Crystal record: CdBi2HfO6 (R3)

This crystal was derived from MgBi2HfO6 (R3; itself a constructed crystal) by replacing Mg by Cd.

How was it computed?
Structure relaxed by r2SCAN in our DFT code. Relaxed separately: the hybrid HSE06 (VASP), PBEsol (our DFT code) and the machine-learned potential SevenNet-0.

Computing times, on virtual CPUs of a shared AMD EPYC server
Method | k-points | One run
r2SCAN (our DFT code) | 5×5×5 | 46 s on 1 CPU
PBEsol (our DFT code) | 5×5×5 | 40 s on 1 CPU
r2SCAN-L (VASP) | 5×5×5 | not given
r2SCAN+D3(BJ)-ATM (our DFT code) | 5×5×5 | 35 s on 1 CPU
TPSSh (VASP) | 3×3×3 | not given
HSE06 (VASP) | 3×3×3 | not given
SevenNet-0 | n/a | under 1 s on 1 CPU
One run is the wall time to compute the 10-atom cell from scratch, at fixed geometry with those k-points, plus any analysis of its bands, orbitals and charges, which differs between methods. Semilocal runs correct the energies, forces and stresses of TPSSh (VASP) and HSE06 (VASP) for a coarse k-mesh, and a single run's time leaves them out.

Spin-orbit coupling is left out of the properties listed below, though the crystal holds Bi. A static permittivity above about 25 can be sensitive to the pseudopotential for Hf. Programs then differ by 10 to 40%, and two that agree can share an error. The HSE06 k-mesh is coarse, which can put its gap about 0.05 eV off.

Where are the atoms?
data_CdBi2HfO6
_symmetry_space_group_name_H-M 'R3'
_symmetry_Int_Tables_number 146
_cell_length_a 5.886
_cell_length_b 5.886
_cell_length_c 14.719
_cell_angle_alpha 90
_cell_angle_beta 90
_cell_angle_gamma 120
loop_
_atom_site_label
_atom_site_fract_x
_atom_site_fract_y
_atom_site_fract_z
O1 0.2787 0.032 0.1134
O2 0.2615 0.346 0.2755
Cd1 0 0 0.7265
Hf1 0 0 0.2169
Bi1 0 0 0.0044
Bi2 0 0 0.5052

Hf has 6 O at 2.03 to 2.18 Å; Cd has 6 O at 2.22 to 2.44 Å; Bi has 6 O at 2.24 to 2.59 Å.

What does the calculation predict?
Property | r2SCAN | HSE06 | PBEsol | SevenNet-0
Band gap (eV) | 3.41 | 4.22 | 2.94 | n/a
Formation energy (eV/atom) | −1.993 | −1.888 | −1.877 | −1.901
Volume per atom (Å³) | 14.72 | 14.84 | 14.48 | 15.11
Mean static permittivity | 33.3 | n/a | 36.3 | n/a
Bulk modulus (GPa) | n/a | n/a | 99 | 84
Harmonic-mean electron mass (m_e) | 0.814 | 0.765 | 0.914 | n/a

In r2SCAN the gap is indirect; the valence edge is mainly O p.

What is known of its stability?
At 0 K, r2SCAN finds no imaginary vibration at the zone centre.